Relaxed structures: Fm-3m Al(100) on Fm-3m CaO(100)

13 cells of Al(100) on 9 of CaO(100), with [05-1] along [011]; the film is strained by +0.3% and +0.3% in the plane and −0.2% along its normal. The learned potential PET-MAD placed the film on the substrate, for up to three pairs of terminations. DFT then relaxed up to 6 Å on each side of the interface, with the rest of the substrate held and the rest of the film rigid, and the same atoms of each slab alone.

The interface (Al78Ca72O72), relaxed in r2SCAN+rVV10:
222
Lattice="10.1675 0 0 0 10.1675 0 0 0 43.2" pbc="T T F"
Ca 1.696 1.692 6.649
Ca 5.085 1.692 6.649
Ca 8.474 1.692 6.649
Ca 1.696 5.081 6.649
Ca 5.085 5.081 6.649
Ca 8.474 5.081 6.649
Ca 1.696 8.47 6.649
Ca 5.085 8.47 6.649
Ca 8.474 8.47 6.649
O -0.001 3.386 6.679
O 3.389 3.386 6.679
O 6.778 3.386 6.679
O -0.001 6.775 6.679
O 3.389 6.775 6.679
O 6.778 6.775 6.679
O -0.001 10.165 6.679
O 3.389 10.165 6.679
O 6.778 10.165 6.679
O 1.694 1.694 9.024
O 5.083 1.694 9.024
O 8.472 1.694 9.024
Ca 0.001 3.388 9.014
Ca 3.39 3.388 9.014
Ca 6.779 3.388 9.014
O 1.694 5.084 9.024
O 5.083 5.084 9.024
O 8.472 5.084 9.024
Ca 0.001 6.777 9.014
Ca 3.39 6.777 9.014
Ca 6.779 6.777 9.014
O 1.694 8.473 9.024
O 5.083 8.473 9.024
O 8.472 8.473 9.024
Ca 0.001 10.166 9.014
Ca 3.39 10.166 9.014
Ca 6.779 10.166 9.014
O 0 0 11.406
O 3.389 0 11.406
O 6.778 0 11.406
Ca 1.695 1.695 11.406
Ca 5.084 1.695 11.406
Ca 8.473 1.695 11.406
O 0 3.389 11.406
O 3.389 3.389 11.406
O 6.778 3.389 11.406
Ca 1.695 5.084 11.406
Ca 5.084 5.084 11.406
Ca 8.473 5.084 11.406
O 0 6.778 11.406
O 3.389 6.778 11.406
O 6.778 6.778 11.406
Ca 1.695 8.473 11.406
Ca 5.084 8.473 11.406
Ca 8.473 8.473 11.406
Ca 0 0 13.803
Ca 3.389 0 13.803
Ca 6.778 0 13.803
O 1.695 1.695 13.803
O 5.084 1.695 13.803
O 8.473 1.695 13.803
Ca 0 3.389 13.803
Ca 3.389 3.389 13.803
Ca 6.778 3.389 13.803
O 1.695 5.084 13.803
O 5.084 5.084 13.803
O 8.473 5.084 13.803
Ca 0 6.778 13.803
Ca 3.389 6.778 13.803
Ca 6.778 6.778 13.803
O 1.695 8.473 13.803
O 5.084 8.473 13.803
O 8.473 8.473 13.803
O 0 0 16.199
O 3.389 0 16.199
O 6.778 0 16.199
Ca 1.695 1.695 16.199
Ca 5.084 1.695 16.199
Ca 8.473 1.695 16.199
O 0 3.389 16.199
O 3.389 3.389 16.199
O 6.778 3.389 16.199
Ca 1.695 5.084 16.199
Ca 5.084 5.084 16.199
Ca 8.473 5.084 16.199
O 0 6.778 16.199
O 3.389 6.778 16.199
O 6.778 6.778 16.199
Ca 1.695 8.473 16.199
Ca 5.084 8.473 16.199
Ca 8.473 8.473 16.199
Ca 0 0 18.596
Ca 3.389 0 18.596
Ca 6.778 0 18.596
O 1.695 1.695 18.596
O 5.084 1.695 18.596
O 8.473 1.695 18.596
Ca 0 3.389 18.596
Ca 3.389 3.389 18.596
Ca 6.778 3.389 18.596
O 1.695 5.084 18.596
O 5.084 5.084 18.596
O 8.473 5.084 18.596
Ca 0 6.778 18.596
Ca 3.389 6.778 18.596
Ca 6.778 6.778 18.596
O 1.695 8.473 18.596
O 5.084 8.473 18.596
O 8.473 8.473 18.596
O 3.384 0 20.95
Ca 1.706 1.684 20.954
Ca 5.056 1.686 20.963
Ca 8.478 1.684 20.963
O 3.409 3.413 20.984
O 6.775 3.446 21.02
O 10.14 3.414 20.984
Ca 1.7 5.079 20.976
Ca 5.066 5.075 20.983
Ca 8.48 5.081 20.991
O 3.416 6.753 20.994
O 10.107 6.783 21.039
Ca 1.703 8.488 20.972
Ca 5.062 8.489 20.978
Ca 8.473 8.486 20.993
O 6.795 10.143 20.988
O 10.144 10.14 20.98
O 6.801 6.749 21.083
O 1.69 1.688 23.199
O 5.064 1.707 23.205
O 8.473 1.694 23.204
O 1.697 5.084 23.218
O 1.684 8.477 23.222
O 5.078 8.466 23.226
Ca 0.074 0.068 23.394
Ca 6.693 0.083 23.393
Ca 6.777 3.244 23.38
Ca 0.052 3.312 23.384
Ca 3.297 3.317 23.423
Ca 0.143 6.774 23.432
Ca 3.323 6.85 23.418
Ca 6.682 6.86 23.44
Ca 3.392 0.003 23.468
O 5.094 5.038 23.728
O 8.476 5.087 23.744
O 8.441 8.516 23.694
Al 8.416 8.638 25.535
Al 5.062 4.906 25.573
Al 8.506 5.041 25.586
Al 9.313 1.025 26.494
Al 2.536 5.711 26.51
Al 3.994 8.18 26.533
Al 1.612 9.717 26.542
Al 5.561 0.363 26.574
Al 3.161 1.956 26.573
Al 6.989 2.814 26.553
Al 0.701 3.519 26.564
Al 6.535 6.877 26.616
Al 0.148 7.159 26.634
Al 6.71 4.71 28.422
Al 9.797 9.318 28.445
Al 7.471 0.714 28.496
Al 1.171 1.512 28.475
Al 5.106 2.375 28.481
Al 8.998 3.111 28.465
Al 2.803 3.858 28.497
Al 4.371 6.202 28.473
Al 8.331 6.982 28.541
Al 2.057 7.763 28.513
Al 5.938 8.631 28.546
Al 3.554 10.138 28.517
Al 0.432 5.373 28.566
Al 5.514 0.375 30.514
Al 9.433 1.139 30.493
Al 3.171 1.917 30.508
Al 7.082 2.695 30.495
Al 0.841 3.469 30.516
Al 4.751 4.268 30.485
Al 8.633 5.034 30.497
Al 2.408 5.822 30.505
Al 6.311 6.619 30.514
Al 0.068 7.39 30.524
Al 3.971 8.175 30.499
Al 7.885 8.965 30.499
Al 1.596 9.736 30.487
Al 7.48 0.746 32.456
Al 1.223 1.528 32.456
Al 5.134 2.31 32.456
Al 9.045 3.092 32.456
Al 2.788 3.874 32.456
Al 6.698 4.656 32.456
Al 0.441 5.439 32.456
Al 4.352 6.221 32.456
Al 8.262 7.003 32.456
Al 2.006 7.785 32.456
Al 5.916 8.567 32.456
Al 9.827 9.349 32.456
Al 3.57 10.131 32.456
Al 5.525 0.354 34.465
Al 9.436 1.137 34.465
Al 3.179 1.919 34.465
Al 7.09 2.701 34.465
Al 0.833 3.483 34.465
Al 4.743 4.265 34.465
Al 8.654 5.047 34.465
Al 2.397 5.829 34.465
Al 6.307 6.612 34.465
Al 0.05 7.394 34.465
Al 3.961 8.176 34.465
Al 7.872 8.958 34.465
Al 1.615 9.74 34.465
Al 7.482 0.744 36.49
Al 1.225 1.526 36.49
Al 5.136 2.308 36.49
Al 9.046 3.09 36.49
Al 2.789 3.872 36.49
Al 6.7 4.655 36.49
Al 0.443 5.437 36.49
Al 4.353 6.219 36.49
Al 8.264 7.001 36.49
Al 2.007 7.783 36.49
Al 5.918 8.565 36.49
Al 9.828 9.347 36.49
Al 3.571 10.129 36.49

The strained slab of Fm-3m Al(100) alone (Al78), relaxed in r2SCAN+rVV10:
78
Lattice="10.1675 0 0 0 10.1675 0 0 0 24" pbc="T T F"
Al 5.51 0.352 7.059
Al 9.42 1.134 7.059
Al 3.163 1.916 7.059
Al 7.074 2.698 7.059
Al 0.817 3.481 7.059
Al 4.727 4.263 7.059
Al 8.638 5.045 7.059
Al 2.381 5.827 7.059
Al 6.292 6.609 7.059
Al 0.035 7.391 7.059
Al 3.945 8.173 7.059
Al 7.856 8.955 7.059
Al 1.599 9.738 7.059
Al 7.465 0.743 9.058
Al 1.208 1.525 9.058
Al 5.118 2.307 9.058
Al 9.029 3.09 9.058
Al 2.772 3.872 9.058
Al 6.683 4.654 9.058
Al 0.426 5.436 9.058
Al 4.336 6.218 9.058
Al 8.247 7 9.058
Al 1.99 7.782 9.058
Al 5.9 8.564 9.058
Al 9.811 9.347 9.058
Al 3.554 10.129 9.058
Al 5.509 0.352 11.043
Al 9.42 1.134 11.043
Al 3.163 1.916 11.043
Al 7.073 2.699 11.043
Al 0.816 3.481 11.043
Al 4.727 4.263 11.043
Al 8.638 5.045 11.043
Al 2.381 5.827 11.043
Al 6.291 6.609 11.043
Al 0.034 7.391 11.043
Al 3.945 8.173 11.043
Al 7.856 8.955 11.043
Al 1.599 9.738 11.043
Al 7.464 0.743 13.008
Al 1.207 1.525 13.008
Al 5.118 2.308 13.008
Al 9.028 3.09 13.008
Al 2.771 3.872 13.008
Al 6.682 4.654 13.008
Al 0.425 5.436 13.008
Al 4.336 6.218 13.008
Al 8.246 7 13.008
Al 1.989 7.782 13.008
Al 5.9 8.564 13.008
Al 9.81 9.347 13.008
Al 3.554 10.129 13.008
Al 5.509 0.352 15.017
Al 9.42 1.134 15.017
Al 3.163 1.916 15.017
Al 7.073 2.698 15.017
Al 0.816 3.481 15.017
Al 4.727 4.263 15.017
Al 8.637 5.045 15.017
Al 2.381 5.827 15.017
Al 6.291 6.609 15.017
Al 0.034 7.391 15.017
Al 3.945 8.173 15.017
Al 7.855 8.955 15.017
Al 1.598 9.738 15.017
Al 7.466 0.742 17.043
Al 1.209 1.524 17.043
Al 5.119 2.306 17.043
Al 9.03 3.088 17.043
Al 2.773 3.87 17.043
Al 6.684 4.652 17.043
Al 0.427 5.434 17.043
Al 4.337 6.216 17.043
Al 8.248 6.998 17.043
Al 1.991 7.78 17.043
Al 5.901 8.563 17.043
Al 9.812 9.345 17.043
Al 3.555 10.127 17.043
